Relaxed point defects in Cs2Ca2SbAs (Pmma)

Each is one defect in a periodic cell, named by the atoms that it adds and removes. Nearby atoms may have rearranged, and its site needn't be the most stable one. Unless it was free, the lattice is the bulk crystal's, which may come from another functional.

One interstitial Sb atom (As8Ca16Cs16Sb9, charge +2, atomic moments summing to 0.4 μB), relaxed in r2SCAN+rVV10:
49
Lattice="7.491 -7.4778 -8.4694 7.491 7.4778 -8.4694 7.491 -7.4778 8.4694" pbc="T T T"
Cs 12.945 -0.159 -13.829
Cs 13.016 -3.757 -11.656
As 9.389 -3.726 -10.009
Sb 13.095 -0.013 -10.042
As 16.87 -3.822 -9.84
As 9.314 3.741 -9.793
Ca 18.647 -5.773 -8.606
Ca 14.986 -1.991 -8.458
Ca 14.926 -5.548 -8.371
Ca 11.15 -5.449 -8.391
Ca 7.585 -2.043 -8.399
Ca 11.246 -1.936 -8.417
Ca 7.47 1.875 -8.357
Ca 11.198 1.931 -8.425
As 13.094 -3.742 -6.995
Sb 9.041 -7.354 -6.919
Sb 16.812 -7.512 -6.778
Sb 9.348 -0.029 -6.753
Sb 8.052 -4.739 -6.18
Cs 13.177 0.049 -5.52
Cs 13.037 -7.468 -5.412
Cs 5.598 0.022 -5.366
Cs 17.134 -3.847 -5.238
Cs 9.222 3.759 -5.155
Cs 10.553 -2.839 -4.449
Cs 12.969 -11.154 -3.379
Cs 13.761 -4.03 -3.266
Cs 5.841 -3.79 -3.13
Cs 16.862 -7.558 -2.986
Cs 9.273 -7.235 -3.036
Cs 9.075 0.225 -2.958
Sb 12.934 -0.254 -1.835
Sb 13.16 -7.585 -1.587
Sb 5.498 0.018 -1.523
As 9.251 -3.819 -1.245
Ca 14.894 -13.151 -0.682
Ca 11.238 -9.482 -0.078
Ca 11.239 -5.603 0.009
Ca 3.692 -1.964 0.022
Ca 14.795 -2.039 -0.034
Ca 11.139 -2.063 0.051
Ca 7.415 -1.959 0.086
Ca 7.439 -5.59 0.157
As 13.182 -11.572 1.279
As 13.061 -3.808 1.501
As 5.516 -3.72 1.479
Sb 9.427 -7.599 1.637
Cs 9.369 -3.816 3.215
Cs 9.424 -7.714 5.37

One interstitial Sb atom (As8Ca16Cs16Sb9, charge -2, atomic moments summing to 0.4 μB), loosely relaxed in r2SCAN+rVV10:
49
Lattice="7.491 -7.4778 -8.4694 7.491 7.4778 -8.4694 7.491 -7.4778 8.4694" pbc="T T T"
Cs 13.153 0.103 -13.932
Cs 12.958 -3.76 -11.67
Sb 13.038 -0.031 -10.117
As 9.297 -3.798 -10.037
As 16.672 -3.786 -9.971
As 9.274 3.569 -9.981
Ca 18.537 -5.619 -8.609
Ca 14.939 -1.935 -8.503
Ca 11.187 1.908 -8.525
Ca 14.837 -5.511 -8.391
Ca 11.153 -2.014 -8.439
Ca 7.461 1.819 -8.385
Ca 10.972 -5.458 -8.15
Ca 7.632 -2.337 -7.981
Sb 9.221 -7.89 -6.952
As 13.13 -3.654 -7.031
Sb 16.73 -7.467 -6.764
Sb 9.38 0.025 -6.753
Sb 8.903 -4.934 -5.862
Cs 5.498 -0.092 -5.455
Cs 13.166 0.134 -5.488
Cs 12.777 -7.565 -5.448
Cs 17.189 -3.744 -5.263
Cs 9.377 3.732 -5.206
Cs 10.767 -2.558 -4.311
Cs 6.188 -3.811 -3.534
Cs 13.795 -4.26 -3.449
Cs 13.273 -11.195 -3.147
Cs 9.293 -7.3 -3.07
Cs 16.778 -7.697 -2.969
Cs 9.015 0.304 -2.978
Sb 12.965 -0.129 -1.714
Sb 13.156 -7.587 -1.577
Sb 5.465 0.055 -1.574
As 9.265 -3.725 -1.184
Ca 11.116 -9.447 -0.182
Ca 3.671 -2.083 -0.176
Ca 14.837 -2.139 -0.126
Ca 14.857 -13.117 0.048
Ca 7.404 -5.552 0.044
Ca 11.215 -5.577 -0.049
Ca 11.157 -1.975 0.1
Ca 7.362 -1.924 0.063
As 12.748 -11.308 1.224
As 5.519 -3.769 1.458
As 13.034 -3.844 1.469
Sb 9.335 -7.505 1.629
Cs 9.365 -3.777 3.144
Cs 9.298 -7.412 5.483

One interstitial Ca atom (As8Ca17Cs16Sb8, charge +2), relaxed in r2SCAN+rVV10:
49
Lattice="7.491 -7.4778 -8.4694 7.491 7.4778 -8.4694 7.491 -7.4778 8.4694" pbc="T T T"
Cs 13.07 -0.053 -13.917
Cs 13.095 -3.767 -11.753
Sb 13.081 -0.022 -10.064
As 9.252 3.61 -10.083
As 9.324 -3.809 -9.9
As 16.799 -3.781 -9.904
Ca 11.214 -5.55 -8.533
Ca 14.91 -5.552 -8.522
Ca 11.125 1.91 -8.509
Ca 18.63 -5.562 -8.421
Ca 11.208 -2.009 -8.42
Ca 14.947 -1.99 -8.436
As 13.047 -3.832 -7.021
Sb 9.503 -7.626 -6.863
Sb 9.278 -0.047 -6.88
Sb 16.626 -7.539 -6.767
Ca 12.726 -8.165 -6.111
Cs 5.575 0.006 -5.458
Cs 13.086 0.098 -5.489
Cs 9.148 -3.868 -5.361
Cs 17.498 -3.287 -5.232
Cs 9.309 3.711 -5.242
Cs 14.835 -5.45 -4.322
Cs 12.316 -3.204 -3.367
Cs 5.758 -3.867 -3.284
Cs 12.983 -11.346 -3.242
Cs 9.264 -7.517 -3.072
Cs 9.301 0.056 -3.085
Cs 17.078 -7.955 -3.017
Sb 13.041 -7.594 -2.016
Sb 5.546 -0.038 -1.663
Sb 13.013 -0.019 -1.558
As 9.277 -3.759 -1.492
Ca 3.599 -2.059 -0.348
Ca 11.22 -9.44 -0.168
Ca 11.201 -5.582 -0.188
Ca 14.909 -9.463 -0.121
Ca 14.886 -5.636 -0.146
Ca 14.922 -2.069 -0.078
Ca 7.468 -1.957 -0.145
Ca 14.953 -13.069 0.001
Ca 7.436 -5.515 0.011
Ca 11.122 -1.993 0.092
As 13.044 -3.837 1.342
As 13.087 -11.234 1.384
As 5.48 -3.568 1.398
Sb 9.366 -7.454 1.561
Cs 9.264 -3.796 3.212
Cs 9.207 -7.405 5.389

One interstitial Ca atom (As8Ca17Cs16Sb8, charge +1, atomic moments summing to 0.2 μB), loosely relaxed in r2SCAN+rVV10:
49
Lattice="7.491 -7.4778 -8.4694 7.491 7.4778 -8.4694 7.491 -7.4778 8.4694" pbc="T T T"
Cs 13.12 -0.065 -13.929
Cs 13.084 -3.797 -11.693
Sb 13.083 0.029 -10.079
As 9.286 3.653 -10.092
As 9.407 -3.871 -9.859
As 16.75 -3.814 -9.895
Ca 7.497 -5.608 -8.47
Ca 18.681 -5.545 -8.481
Ca 11.204 -1.977 -8.473
Ca 14.956 -1.962 -8.455
Ca 11.121 1.944 -8.535
Ca 14.879 -5.611 -8.387
Ca 11.333 -5.651 -8.349
As 13.056 -3.651 -7.019
Sb 9.243 -0.031 -6.96
Sb 9.391 -7.666 -6.831
Sb 16.92 -7.491 -6.787
Ca 12.337 -8.443 -5.612
Cs 5.591 0.05 -5.573
Cs 13.06 0.01 -5.519
Cs 9.181 -3.767 -5.409
Cs 9.141 3.587 -5.274
Cs 17.482 -3.344 -5.233
Cs 14.753 -5.551 -4.582
Cs 5.849 -3.763 -3.268
Cs 12.348 -3.304 -3.294
Cs 13.094 -11.469 -3.212
Cs 9.266 0.033 -3.074
Cs 17.083 -7.902 -3.015
Cs 9.15 -7.512 -3.027
Sb 12.971 -7.625 -2.064
Sb 5.583 -0.002 -1.84
Sb 13.069 -0.012 -1.638
As 9.199 -3.662 -1.403
Ca 14.877 -5.626 -0.254
Ca 3.671 -1.974 -0.321
Ca 11.183 -9.459 -0.169
Ca 14.935 -9.485 -0.185
Ca 11.16 -5.551 -0.206
Ca 14.927 -2.058 -0.129
Ca 7.4 -5.467 0.04
Ca 11.173 -1.964 0.025
Ca 7.365 -1.794 0.094
As 13.118 -11.208 1.322
As 13.065 -3.853 1.268
Sb 9.367 -7.434 1.53
As 5.418 -3.62 1.479
Cs 9.401 -3.787 3.198
Cs 9.306 -7.346 5.362

As in place of one Cs atom (As9Ca16Cs15Sb8, charge +2), loosely relaxed in r2SCAN+rVV10:
48
Lattice="7.491 -7.4778 -8.4694 7.491 7.4778 -8.4694 7.491 -7.4778 8.4694" pbc="T T T"
Cs 13.113 0.027 -13.823
Cs 13.249 -3.64 -11.593
Sb 13.136 -0.01 -10.01
As 17.032 -3.72 -9.833
As 9.407 3.865 -9.771
As 9.37 -3.752 -9.425
Ca 18.744 -5.689 -8.534
Ca 15.138 -5.545 -8.491
Ca 11.446 -5.525 -8.384
Ca 15.105 -1.93 -8.449
Ca 7.534 -1.744 -8.403
Ca 11.289 2.033 -8.45
Ca 11.341 -1.877 -8.134
As 13.296 -3.763 -7.08
As 8.599 -4.355 -6.957
Sb 9.137 -7.137 -6.945
Sb 9.373 0.159 -6.832
Sb 16.919 -7.453 -6.705
Cs 13.191 0.136 -5.477
Cs 13.23 -7.381 -5.38
Cs 5.708 0.246 -5.352
Cs 9.251 3.704 -5.188
Cs 16.491 -3.789 -5.025
Cs 12.173 -3.764 -3.588
Cs 6.162 -3.736 -3.364
Cs 12.793 -11.061 -3.328
Cs 9.287 -0.446 -3.152
Cs 9.365 -7.237 -3.037
Cs 16.965 -7.323 -2.907
Sb 12.91 -0.242 -1.823
Sb 13.122 -7.456 -1.62
Sb 5.675 0.01 -1.592
As 9.328 -3.784 -1.196
Ca 14.837 -13.244 -0.729
Ca 14.852 -1.96 -0.078
Ca 14.974 -5.434 -0.03
Ca 3.81 -1.885 0.038
Ca 11.336 -9.415 0.062
Ca 11.283 -5.532 0.101
Ca 11.198 -2.007 0.137
Ca 7.512 -1.92 0.127
Ca 7.488 -5.546 0.158
As 13.529 -11.503 1.257
As 5.605 -3.657 1.533
As 13.145 -3.705 1.558
Sb 9.471 -7.52 1.718
Cs 9.366 -3.75 3.36
Cs 9.553 -7.794 5.418

As in place of one Cs atom (As9Ca16Cs15Sb8, charge -2), loosely relaxed in r2SCAN+rVV10:
48
Lattice="7.491 -7.4778 -8.4694 7.491 7.4778 -8.4694 7.491 -7.4778 8.4694" pbc="T T T"
Cs 13.281 0.055 -13.895
Cs 13.019 -3.73 -11.603
Sb 13.096 0.038 -10.097
As 16.852 -3.723 -9.953
As 9.363 -3.712 -9.936
As 9.361 3.729 -9.836
Ca 15.015 -5.48 -8.455
Ca 18.692 -5.481 -8.457
Ca 15.032 -1.881 -8.525
Ca 11.253 1.97 -8.467
Ca 7.517 -1.951 -8.376
Ca 11.206 -1.951 -8.375
Ca 7.579 -5.434 -8.186
Ca 11.148 -5.435 -8.185
As 13.245 -3.639 -7.138
Sb 9.361 -7.864 -6.906
Sb 9.361 0.06 -6.793
Sb 16.854 -7.406 -6.728
As 9.364 -5.451 -5.831
Cs 12.934 -7.426 -5.425
Cs 5.582 -0.011 -5.399
Cs 13.141 -0.011 -5.401
Cs 9.364 3.663 -5.183
Cs 16.853 -3.671 -5.073
Cs 6.781 -3.785 -3.759
Cs 11.953 -3.79 -3.755
Cs 13.198 -11.208 -3.133
Cs 9.363 -7.463 -2.975
Cs 16.853 -7.436 -2.969
Cs 9.362 -0.06 -2.989
Sb 13.116 -7.44 -1.626
Sb 5.631 0.072 -1.581
Sb 13.093 0.071 -1.582
As 9.362 -3.663 -1.167
Ca 11.182 -9.36 -0.055
Ca 3.856 -2.019 -0.149
Ca 14.867 -2.019 -0.148
Ca 14.96 -5.507 0.003
Ca 7.465 -5.488 0.061
Ca 11.257 -5.488 0.062
Ca 7.474 -1.884 0.123
Ca 11.249 -1.884 0.123
As 12.971 -11.118 1.33
As 5.612 -3.727 1.522
As 13.111 -3.727 1.523
Sb 9.362 -7.438 1.7
Cs 9.363 -3.686 3.243
Cs 9.361 -7.333 5.549

As in place of one Cs atom (As9Ca16Cs15Sb8, charge -4), relaxed in r2SCAN+rVV10:
48
Lattice="7.491 -7.4778 -8.4694 7.491 7.4778 -8.4694 7.491 -7.4778 8.4694" pbc="T T T"
Cs 13.112 -0.114 -13.91
Cs 12.871 -3.742 -11.46
Sb 13.11 -0.011 -10.109
As 9.365 3.736 -10.056
As 9.366 -3.742 -9.952
As 16.855 -3.743 -9.98
Ca 15.047 -5.57 -8.583
Ca 18.664 -5.569 -8.583
Ca 15.046 -1.913 -8.586
Ca 11.266 2.023 -8.632
Ca 7.685 -5.361 -7.912
Ca 11.046 -5.364 -7.915
Ca 7.681 -2.121 -7.916
Ca 11.044 -2.122 -7.912
As 13.408 -3.742 -7.134
Sb 9.363 -7.862 -6.925
Sb 9.361 0.377 -6.925
Sb 16.855 -7.496 -6.759
As 9.366 -3.739 -5.956
Cs 13.105 -7.592 -5.442
Cs 5.619 0.111 -5.439
Cs 13.108 0.108 -5.442
Cs 16.853 -3.741 -5.218
Cs 9.366 3.741 -5.122
Cs 6.467 -3.736 -3.711
Cs 12.259 -3.741 -3.712
Cs 9.363 -6.71 -3.402
Cs 9.363 -0.761 -3.391
Cs 13.349 -11.221 -2.99
Cs 16.856 -7.668 -2.865
Sb 13.11 -7.489 -1.636
Sb 5.619 0.006 -1.637
Sb 13.108 0.005 -1.635
As 9.362 -3.74 -1.16
Ca 14.952 -5.453 -0.162
Ca 3.775 -2.03 -0.162
Ca 14.952 -2.031 -0.163
Ca 11.172 -9.392 -0.116
Ca 7.464 -5.552 0.038
Ca 11.262 -5.549 0.037
Ca 7.464 -1.931 0.042
Ca 11.262 -1.934 0.04
As 12.812 -11.218 1.336
As 5.629 -3.742 1.48
As 13.097 -3.742 1.48
Sb 9.364 -7.464 1.707
Cs 9.364 -3.742 3.162
Cs 9.363 -7.295 5.604

As in place of one Cs atom (As9Ca16Cs15Sb8, charge +1, atomic moments summing to 0.5 μB), relaxed in r2SCAN+rVV10:
48
Lattice="7.491 -7.4778 -8.4694 7.491 7.4778 -8.4694 7.491 -7.4778 8.4694" pbc="T T T"
Cs 13.208 -0.108 -13.832
Cs 13.055 -3.736 -11.542
Sb 13.128 -0.035 -10.026
As 9.435 3.739 -9.902
As 17.031 -3.738 -9.788
As 9.319 -3.741 -9.538
Ca 18.808 -5.614 -8.469
Ca 15.088 -5.54 -8.471
Ca 15.086 -1.941 -8.465
Ca 11.302 1.994 -8.464
Ca 11.271 -5.582 -8.195
Ca 11.27 -1.899 -8.186
As 13.232 -3.743 -7.096
As 8.597 -3.755 -7.029
Sb 9.343 -7.659 -6.852
Sb 9.344 0.183 -6.848
Sb 16.94 -7.449 -6.749
Cs 13.182 -7.552 -5.443
Cs 5.716 0.133 -5.359
Cs 13.181 0.091 -5.445
Cs 16.447 -3.745 -5.082
Cs 9.245 3.736 -5.114
Cs 12.184 -3.739 -3.596
Cs 6.1 -3.734 -3.366
Cs 12.914 -11.21 -3.245
Cs 9.343 -7.186 -3.089
Cs 9.34 -0.315 -3.095
Cs 16.988 -7.257 -2.996
Sb 13.049 -7.355 -1.726
Sb 13.043 -0.136 -1.732
Sb 5.64 0.03 -1.557
As 9.344 -3.74 -1.231
Ca 14.996 -13.354 -0.196
Ca 14.998 -9.089 -0.17
Ca 14.955 -5.433 -0.075
Ca 14.95 -2.051 -0.072
Ca 11.319 -9.35 0.012
Ca 3.814 -1.996 0.008
Ca 7.51 -5.554 0.103
Ca 11.257 -5.506 0.101
Ca 11.257 -1.979 0.105
Ca 7.508 -1.929 0.106
As 13.537 -11.23 1.269
As 5.663 -3.741 1.525
As 13.136 -3.742 1.55
Sb 9.45 -7.511 1.723
Cs 9.31 -3.743 3.328
Cs 9.499 -7.721 5.466

As in place of one Cs atom (As9Ca16Cs15Sb8, charge -1, atomic moments summing to 0.4 μB), relaxed in r2SCAN+rVV10:
48
Lattice="7.491 -7.4778 -8.4694 7.491 7.4778 -8.4694 7.491 -7.4778 8.4694" pbc="T T T"
Cs 13.164 0.048 -13.881
Cs 13.054 -3.705 -11.635
Sb 13.111 0.034 -10.084
As 9.362 -3.685 -9.98
As 16.852 -3.714 -9.914
As 9.361 3.74 -9.829
Ca 15.009 -5.493 -8.456
Ca 18.696 -5.492 -8.456
Ca 15.009 -1.903 -8.485
Ca 11.255 1.969 -8.459
Ca 7.52 -1.939 -8.378
Ca 11.203 -1.939 -8.377
Ca 7.565 -5.422 -8.347
Ca 11.161 -5.422 -8.348
As 13.186 -3.691 -7.114
Sb 9.362 -7.784 -6.851
Sb 9.361 0.059 -6.789
Sb 16.853 -7.412 -6.736
As 9.364 -5.374 -5.918
Cs 13.05 -7.431 -5.412
Cs 5.6 -0.009 -5.393
Cs 13.123 -0.009 -5.394
Cs 9.363 3.646 -5.153
Cs 16.852 -3.689 -5.063
Cs 6.707 -3.783 -3.675
Cs 12.026 -3.788 -3.672
Cs 13.163 -11.183 -3.166
Cs 16.853 -7.431 -2.966
Cs 9.363 -0.08 -2.986
Cs 9.362 -7.433 -2.949
Sb 13.104 -7.443 -1.615
Sb 5.617 0.058 -1.586
Sb 13.105 0.058 -1.585
As 9.363 -3.681 -1.162
Ca 3.846 -2.021 -0.151
Ca 14.877 -2.02 -0.151
Ca 11.205 -9.38 -0.016
Ca 14.96 -5.508 0.011
Ca 7.459 -5.49 0.09
Ca 11.265 -5.49 0.09
Ca 7.475 -1.895 0.122
Ca 11.248 -1.895 0.123
As 13.028 -11.169 1.354
As 5.59 -3.705 1.524
As 13.133 -3.705 1.524
Sb 9.361 -7.453 1.689
Cs 9.363 -3.691 3.243
Cs 9.361 -7.381 5.493

As in place of one Cs atom (As9Ca16Cs15Sb8, charge -3, atomic moments summing to 0.5 μB), relaxed in r2SCAN+rVV10:
48
Lattice="7.491 -7.4778 -8.4694 7.491 7.4778 -8.4694 7.491 -7.4778 8.4694" pbc="T T T"
Cs 13.087 -0.026 -13.898
Cs 12.945 -3.742 -11.561
Sb 13.09 -0.007 -10.087
As 9.364 -3.741 -10.045
As 16.854 -3.74 -10.024
As 9.364 3.736 -9.923
Ca 15.045 -5.562 -8.588
Ca 18.663 -5.563 -8.588
Ca 15.044 -1.919 -8.588
Ca 11.261 1.99 -8.546
Ca 7.619 -5.368 -8.097
Ca 11.108 -5.367 -8.094
Ca 7.62 -2.118 -8.093
Ca 11.108 -2.116 -8.095
As 13.395 -3.741 -7.146
Sb 9.363 0.205 -6.851
Sb 9.362 -7.688 -6.85
Sb 16.855 -7.479 -6.777
As 9.363 -3.743 -6.057
Cs 13.131 -7.505 -5.429
Cs 5.596 0.026 -5.429
Cs 13.131 0.024 -5.431
Cs 16.854 -3.742 -5.166
Cs 9.363 3.739 -5.172
Cs 6.525 -3.738 -3.718
Cs 12.202 -3.743 -3.718
Cs 9.364 -6.905 -3.201
Cs 9.363 -0.575 -3.197
Cs 13.274 -11.219 -3.092
Cs 16.854 -7.61 -2.91
Sb 13.129 -7.484 -1.617
Sb 5.599 0.001 -1.617
Sb 13.128 0.002 -1.615
As 9.363 -3.741 -1.157
Ca 11.175 -9.397 -0.118
Ca 14.957 -5.487 -0.077
Ca 3.769 -1.995 -0.077
Ca 14.958 -1.996 -0.077
Ca 7.458 -5.546 0.07
Ca 11.269 -5.545 0.07
Ca 7.458 -1.936 0.07
Ca 11.268 -1.937 0.071
As 12.823 -11.22 1.323
As 5.611 -3.74 1.512
As 13.117 -3.74 1.513
Sb 9.364 -7.482 1.691
Cs 9.364 -3.74 3.16
Cs 9.364 -7.354 5.559

As in place of one Ca atom (As9Ca15Cs16Sb8, charge +3), relaxed in r2SCAN+rVV10:
48
Lattice="7.491 -7.4778 -8.4694 7.491 7.4778 -8.4694 7.491 -7.4778 8.4694" pbc="T T T"
Cs 13.063 0.02 -13.884
Cs 13.314 -3.705 -11.78
Sb 13.067 -0.047 -10.088
As 16.882 -3.757 -9.909
As 9.347 3.746 -9.887
As 9.044 -4.052 -9.8
Ca 11.262 -5.537 -8.473
Ca 14.985 -5.534 -8.474
Ca 18.694 -5.54 -8.472
Ca 14.983 -1.966 -8.473
Ca 11.22 1.936 -8.459
Ca 11.243 -1.947 -8.368
As 13.082 -3.759 -7.041
Sb 9.09 -7.196 -6.947
Sb 16.869 -7.461 -6.825
Sb 9.344 -0.036 -6.812
Cs 13.118 -7.489 -5.473
Cs 13.146 0.026 -5.417
Cs 5.613 0.151 -5.425
Cs 9.29 -3.715 -5.182
Cs 16.638 -3.705 -5.168
Cs 9.451 3.664 -5.224
Cs 13.177 -11.194 -3.295
Cs 5.593 -3.756 -3.236
Cs 13.013 -3.814 -3.25
Cs 9.327 -7.459 -3.059
Cs 16.859 -7.325 -3.055
Cs 9.351 -0.015 -2.999
Sb 13.127 -7.516 -1.665
Sb 5.602 0.019 -1.646
Sb 13.38 0.285 -1.526
As 9.404 -3.707 -1.402
Ca 11.225 -9.423 -0.106
Ca 3.737 -1.946 -0.093
As 14.983 -12.991 -0.004
Ca 14.983 -9.424 -0.005
Ca 14.98 -5.551 -0.004
Ca 7.49 -5.529 -0.005
Ca 11.253 -5.543 -0.015
Ca 14.981 -1.992 -0.004
Ca 7.491 -1.931 -0.004
Ca 11.242 -1.946 0.088
As 13.425 -11.53 1.317
As 5.578 -3.706 1.396
As 13.125 -3.731 1.413
Sb 9.403 -7.522 1.614
Cs 9.379 -3.756 3.23
Cs 9.408 -7.46 5.407

As in place of one Ca atom (As9Ca15Cs16Sb8, charge -1), relaxed in r2SCAN+rVV10:
48
Lattice="7.491 -7.4778 -8.4694 7.491 7.4778 -8.4694 7.491 -7.4778 8.4694" pbc="T T T"
Cs 13.079 -0.021 -13.833
Cs 13.162 -3.72 -11.772
As 9.737 -3.479 -10.286
Sb 13.206 0.09 -10.064
As 16.869 -3.772 -9.864
As 9.317 3.761 -9.851
Ca 7.613 -2.379 -8.59
Ca 14.932 -5.532 -8.469
Ca 11.076 -5.423 -8.538
Ca 15.015 -1.953 -8.452
Ca 11.325 -1.881 -8.532
Ca 11.217 1.956 -8.457
Ca 18.725 -5.59 -8.418
As 13.093 -3.738 -7.036
Sb 9.331 -0.098 -6.874
Sb 16.816 -7.493 -6.843
Sb 9.326 -7.441 -6.814
Cs 13.069 -7.46 -5.451
Cs 5.642 -0.074 -5.49
Cs 13.094 -0.045 -5.544
Cs 9.236 -3.821 -5.259
Cs 16.814 -3.706 -5.15
Cs 9.455 3.721 -5.201
Cs 13.427 -11.368 -3.185
Cs 5.571 -3.73 -3.191
Cs 13.098 -3.737 -3.246
Cs 9.327 0.032 -3.051
Cs 9.383 -7.521 -3.013
Cs 16.891 -7.466 -3.028
Sb 13.021 0.016 -1.758
Sb 5.563 0.027 -1.656
Sb 13.164 -7.598 -1.628
As 9.363 -3.745 -1.447
Ca 11.26 -9.465 -0.004
Ca 11.254 -5.582 -0.045
Ca 14.984 -5.588 -0.009
Ca 11.204 -1.957 -0.008
Ca 3.7 -1.904 -0.013
Ca 7.449 -1.935 -0.028
Ca 14.929 -1.869 0.025
Ca 7.528 -5.501 0.067
As 14.373 -13.333 0.323
As 13.096 -3.754 1.361
As 5.589 -3.712 1.426
As 13.067 -11.273 1.522
Sb 9.401 -7.497 1.684
Cs 9.482 -3.693 3.113
Cs 9.192 -7.073 5.593

As in place of one Ca atom (As9Ca15Cs16Sb8, charge -3), loosely relaxed in r2SCAN+rVV10:
48
Lattice="7.491 -7.4778 -8.4694 7.491 7.4778 -8.4694 7.491 -7.4778 8.4694" pbc="T T T"
Cs 13.277 0.363 -14.142
Cs 13.453 -3.615 -11.945
As 10.253 -3.736 -10.822
Sb 13.033 -0.032 -10.155
As 9.296 3.693 -9.891
As 16.743 -3.759 -9.838
As 8.786 -4.063 -8.856
Ca 11.139 -5.597 -8.504
Ca 18.763 -5.491 -8.465
Ca 11.058 -2.111 -8.536
Ca 11.169 1.879 -8.498
Ca 14.902 -5.559 -8.434
Ca 14.823 -1.986 -8.429
Ca 7.154 -1.954 -7.998
As 13.033 -3.794 -6.969
Sb 16.83 -7.478 -6.855
Sb 9.297 0.016 -6.782
Sb 9.477 -7.759 -6.672
Cs 12.994 -0.045 -5.472
Cs 13.105 -7.584 -5.399
Cs 9.259 -4.02 -5.314
Cs 5.31 0.181 -5.303
Cs 16.727 -3.72 -5.146
Cs 9.852 3.636 -5.053
Cs 13.059 -3.778 -3.224
Cs 5.512 -3.713 -3.149
Cs 16.81 -7.678 -3.025
Cs 9.293 -7.613 -2.959
Cs 9.264 -0.074 -3.017
Cs 13.837 -11.422 -2.879
Sb 12.961 -0.093 -1.7
Sb 13.053 -7.575 -1.592
Sb 5.607 -0.085 -1.585
As 9.296 -3.798 -1.472
Ca 7.409 -5.581 -0.065
Ca 11.154 -5.591 -0.06
Ca 11.174 -1.956 -0.069
Ca 14.935 -5.558 0.013
Ca 3.717 -2.033 0.004
Ca 7.46 -2.006 0.014
Ca 14.951 -1.908 0.031
Ca 11.043 -9.415 0.062
As 13.015 -3.777 1.295
As 5.602 -3.83 1.413
Sb 9.198 -7.463 1.682
As 12.642 -11.039 1.791
Cs 9.42 -3.733 2.807
Cs 9.134 -7.156 5.729

As in place of one Ca atom (As9Ca15Cs16Sb8, charge -2, atomic moments summing to 0.4 μB), loosely relaxed in r2SCAN+rVV10:
48
Lattice="7.491 -7.4778 -8.4694 7.491 7.4778 -8.4694 7.491 -7.4778 8.4694" pbc="T T T"
Cs 13.304 0.213 -14.137
Cs 13.233 -3.718 -11.796
As 9.816 -3.566 -10.258
Sb 13.255 0.019 -10.145
As 16.858 -3.789 -9.985
As 9.438 3.688 -9.798
Ca 15 -5.565 -8.506
Ca 18.688 -5.596 -8.516
Ca 11.179 -5.501 -8.471
Ca 15.093 -1.985 -8.497
Ca 11.425 -1.948 -8.522
Ca 7.539 1.901 -8.49
Ca 7.535 5.556 -8.489
Ca 11.298 1.877 -8.417
As 13.194 -3.768 -7.063
Sb 16.853 -7.537 -6.864
Sb 9.401 -0.122 -6.875
Sb 9.491 -7.582 -6.772
Cs 8.657 -3.979 -5.585
Cs 13.179 -7.526 -5.451
Cs 13.167 -0.133 -5.466
Cs 5.649 -0.133 -5.44
Cs 9.413 3.681 -5.248
Cs 16.534 -3.665 -5.033
Cs 12.709 -3.815 -3.354
Cs 13.23 -11.436 -3.269
Cs 17.12 -7.361 -3.146
Cs 9.351 -0.149 -3.071
Cs 9.451 -7.521 -3.011
Cs 5.54 -3.74 -2.835
Sb 13.18 -7.519 -1.669
Sb 13.017 -0.145 -1.713
Sb 5.621 -0.019 -1.62
As 9.396 -3.812 -1.424
Ca 15.323 -9.473 -0.445
Ca 11.353 -9.597 -0.024
Ca 11.295 -5.609 0.011
Ca 7.522 -1.999 -0.007
Ca 11.258 -2.018 0.013
Ca 7.585 -5.587 0.055
Ca 3.789 -1.97 0.064
As 13.673 -11.649 0.267
As 5.685 -3.809 1.438
As 13.167 -3.792 1.396
Sb 9.45 -7.548 1.683
As 12.341 -11.238 2.232
Cs 9.497 -3.727 3.138
Cs 9.218 -7.129 5.659

Sb in place of one Cs atom (As8Ca16Cs15Sb9, charge +2), relaxed in r2SCAN+rVV10:
48
Lattice="7.491 -7.4778 -8.4694 7.491 7.4778 -8.4694 7.491 -7.4778 8.4694" pbc="T T T"
Cs 13.136 0.04 -13.835
Cs 13.211 -3.648 -11.613
Sb 13.143 0.002 -10.023
As 17.029 -3.718 -9.829
As 9.411 3.843 -9.778
As 9.409 -3.739 -9.474
Ca 18.75 -5.662 -8.516
Ca 15.132 -5.549 -8.51
Ca 15.098 -1.934 -8.464
Ca 11.462 -5.55 -8.44
Ca 11.28 2.014 -8.437
Ca 11.351 -1.872 -8.186
As 13.271 -3.77 -7.096
Sb 9.212 -7.215 -6.939
Sb 9.349 0.11 -6.858
Sb 16.919 -7.444 -6.713
Sb 8.724 -4.253 -6.747
Cs 13.176 0.098 -5.458
Cs 13.209 -7.377 -5.404
Cs 5.71 0.167 -5.367
Cs 9.238 3.675 -5.165
Cs 16.466 -3.776 -5.047
Cs 12.169 -3.756 -3.588
Cs 12.795 -11.079 -3.333
Cs 6.08 -3.736 -3.304
Cs 9.304 -0.479 -3.157
Cs 9.353 -7.216 -3.042
Cs 16.974 -7.271 -2.934
Sb 12.939 -0.209 -1.8
Sb 13.088 -7.425 -1.651
Sb 5.693 -0.022 -1.613
As 9.332 -3.773 -1.191
Ca 14.858 -13.224 -0.64
Ca 15.006 -9.207 -0.059
Ca 14.869 -1.971 -0.067
Ca 14.964 -5.439 -0.036
Ca 3.817 -1.908 0.045
Ca 11.314 -9.391 0.056
Ca 11.271 -5.524 0.117
Ca 11.211 -1.994 0.141
Ca 7.512 -1.929 0.144
Ca 7.488 -5.543 0.157
As 13.503 -11.415 1.293
As 5.604 -3.681 1.538
As 13.148 -3.711 1.558
Sb 9.451 -7.52 1.724
Cs 9.359 -3.749 3.369
Cs 9.541 -7.8 5.424
